Relaxed crystal structures

Sc3SiSe2 (C2/c), relaxed in r2SCAN:
{"group": "C2/c", "cell": {"a": 6.742, "b": 11.592, "c": 6.687, "beta": 109.75}, "sites": [["Sc", "4c", 0.25, 0.25, 0], ["Sc", "8f", 0.2328, 0.0778, 0.4995], ["Si", "4e", 0, 0.9133, 0.25], ["Se", "4e", 0, 0.2537, 0.25], ["Se", "4e", 0, 0.5826, 0.25]]}

LiScSe2 (R-3m), relaxed in r2SCAN:
{"group": "R-3m", "cell": {"a": 3.859, "c": 19.2}, "sites": [["Li", "3a", 0, 0, 0], ["Sc", "3b", 0, 0, 0.5], ["Se", "6c", 0, 0, 0.247]]}

NaScSe2 (R-3m), relaxed in r2SCAN:
{"group": "R-3m", "cell": {"a": 3.924, "c": 20.598}, "sites": [["Na", "3a", 0, 0, 0], ["Sc", "3b", 0, 0, 0.5], ["Se", "6c", 0, 0, 0.2401]]}

NaScSe2 (R-3m), relaxed in r2SCANh:
{"group": "R-3m", "cell": {"a": 3.925, "c": 20.639}, "sites": [["Na", "3a", 0, 0, 0], ["Sc", "3b", 0, 0, 0.5], ["Se", "6c", 0, 0, 0.2397]]}

KScSe2 (R-3m), relaxed in r2SCAN:
{"group": "R-3m", "cell": {"a": 3.996, "c": 22.645}, "sites": [["K", "3a", 0, 0, 0], ["Sc", "3b", 0, 0, 0.5], ["Se", "6c", 0, 0, 0.232]]}

K3BaSc4AsSe7 (Cm), relaxed in r2SCAN:
{"group": "Cm", "cell": {"a": 13.998, "b": 8.091, "c": 7.81, "beta": 107.24}, "sites": [["Ba", "2a", 0.75, 0, 0.5], ["K", "2a", 0.2473, 0, 0.5048], ["K", "4b", 0.0003, 0.248, 0.5066], ["Sc", "2a", -0.0045, 0, 0.0108], ["Sc", "2a", 0.4975, 0, 0.0047], ["Sc", "4b", 0.2522, 0.254, 0.0102], ["As", "2a", 0.8649, 0, 0.2035], ["Se", "2a", 0.3668, 0, 0.2013], ["Se", "4b", 0.1141, 0.2528, 0.2028], ["Se", "2a", 0.6316, 0, 0.8052], ["Se", "2a", 0.1334, 0, 0.8144], ["Se", "4b", 0.8828, 0.2508, 0.8048]]}

K2Sc3InSe6 (C2/m), relaxed in r2SCAN:
{"group": "C2/m", "cell": {"a": 6.872, "b": 11.904, "c": 7.924, "beta": 106.8}, "sites": [["In", "2d", 0, 0.5, 0.5], ["K", "4h", 0, 0.1669, 0.5], ["Sc", "2a", 0, 0, 0], ["Sc", "4g", 0, 0.3341, 0], ["Se", "4i", 0.2697, 0, 0.8027], ["Se", "8j", 0.2666, 0.3344, 0.8031]]}

BaSc2Se4 (Pnma), relaxed in r2SCAN:
{"group": "Pnma", "cell": {"a": 12.475, "b": 4.008, "c": 14.549}, "sites": [["Ba", "4c", 0.7609, 0.25, 0.6675], ["Sc", "4c", 0.4219, 0.25, 0.0986], ["Sc", "4c", 0.4396, 0.25, 0.6078], ["Se", "4c", 0.2042, 0.25, 0.1502], ["Se", "4c", 0.1196, 0.25, 0.4766], ["Se", "4c", 0.5263, 0.25, 0.7839], ["Se", "4c", 0.4174, 0.25, 0.4255]]}

K3Sc3PoSe5 (Cm), relaxed in r2SCAN:
{"group": "Cm", "cell": {"a": 7.043, "b": 12.198, "c": 8.042, "beta": 107.02}, "sites": [["K", "2a", 0.485, 0, 0.505], ["K", "4b", 0.5176, 0.3229, 0.5076], ["Sc", "2a", 0.0161, 0, -0.0089], ["Sc", "4b", -0.006, 0.3258, -0.0086], ["Po", "2a", 0.7436, 0, 0.2164], ["Se", "4b", 0.7331, 0.3331, 0.1853], ["Se", "2a", 0.2755, 0, 0.8033], ["Se", "4b", 0.2704, 0.3372, 0.8031]]}

Rb3Sc3PoSe5 (Cm), relaxed in r2SCAN:
{"group": "Cm", "cell": {"a": 7.09, "b": 12.276, "c": 8.372, "beta": 106.45}, "sites": [["Rb", "2a", 0.487, 0, 0.505], ["Rb", "4b", 0.5217, 0.3224, 0.5075], ["Sc", "2a", 0.0205, 0, -0.008], ["Sc", "4b", -0.0025, 0.3254, -0.0077], ["Po", "2a", 0.7436, 0, 0.2071], ["Se", "4b", 0.7338, 0.3329, 0.1766], ["Se", "2a", 0.2822, 0, 0.8135], ["Se", "4b", 0.2774, 0.3374, 0.8133]]}

K3Sc3Po2Se4 (C2/m), relaxed in r2SCAN:
{"group": "C2/m", "cell": {"a": 7.167, "b": 12.43, "c": 8.233, "beta": 107.91}, "sites": [["K", "2d", 0.5, 0, 0.5], ["K", "4h", 0.5, 0.3131, 0.5], ["Sc", "2a", 0, 0, 0], ["Sc", "4g", 0, 0.318, 0], ["Po", "4i", 0.7391, 0, 0.2165], ["Se", "8j", 0.7339, 0.3365, 0.1863]]}

K3Sc3Po2Se4 (C2/m), relaxed in r2SCAN:
{"group": "C2/m", "cell": {"a": 21.57, "b": 4.133, "c": 8.144, "beta": 107.11}, "sites": [["K", "2d", 0, 0.5, 0.5], ["K", "4i", 0.1544, 0, 0.4866], ["Sc", "2a", 0, 0, 0], ["Sc", "4i", 0.3438, 0, 0.0052], ["Po", "4i", 0.2458, 0, 0.2108], ["Se", "4i", 0.915, 0, 0.1939], ["Se", "4i", 0.5726, 0, 0.1886]]}

Rb3Sc3Po2Se4 (C2/m), relaxed in r2SCAN:
{"group": "C2/m", "cell": {"a": 7.223, "b": 12.516, "c": 8.563, "beta": 107.4}, "sites": [["Rb", "2d", 0.5, 0, 0.5], ["Rb", "4h", 0.5, 0.3125, 0.5], ["Sc", "2a", 0, 0, 0], ["Sc", "4g", 0, 0.3173, 0], ["Po", "4i", 0.7357, 0, 0.2061], ["Se", "8j", 0.7309, 0.3366, 0.1768]]}

K3Sc3PoSe5 (P21/m), relaxed in r2SCAN:
{"group": "P2_1/m", "cell": {"a": 21.166, "b": 4.064, "c": 8.013, "beta": 107.07}, "sites": [["K", "2e", 0.9007, 0.25, 0.4844], ["K", "2e", 0.2576, 0.25, 0.5057], ["K", "2e", 0.5804, 0.25, 0.4968], ["Sc", "2e", 0.0966, 0.25, 0.0083], ["Sc", "2e", 0.4192, 0.25, 0.0025], ["Sc", "2e", 0.742, 0.25, -0.0084], ["Po", "2e", 0.9949, 0.25, 0.2125], ["Se", "2e", 0.3336, 0.25, 0.2012], ["Se", "2e", 0.6563, 0.25, 0.1898], ["Se", "2e", 0.5052, 0.25, 0.8056], ["Se", "2e", 0.1837, 0.25, 0.8164], ["Se", "2e", 0.8302, 0.25, 0.7989]]}

K3Sc3PoSe5 (P-62m), relaxed in r2SCAN:
{"group": "P-62m", "cell": {"a": 7.018, "c": 15.407}, "sites": [["K", "3f", 0.612, 0, 0], ["K", "1b", 0, 0, 0.5], ["K", "2d", "1/3", "2/3", 0.5], ["Sc", "6i", 0.3445, 0, 0.2569], ["Po", "2e", 0, 0, 0.1395], ["Se", "4h", "1/3", "2/3", 0.1608], ["Se", "6i", 0.6713, 0, 0.3509]]}

KScSe2 (P63/mmc), relaxed in r2SCAN:
{"group": "P6_3/mmc", "cell": {"a": 3.992, "c": 15.139}, "sites": [["Sc", "2a", 0, 0, 0], ["K", "2d", "1/3", "2/3", 0.75], ["Se", "4f", "1/3", "2/3", 0.0979]]}
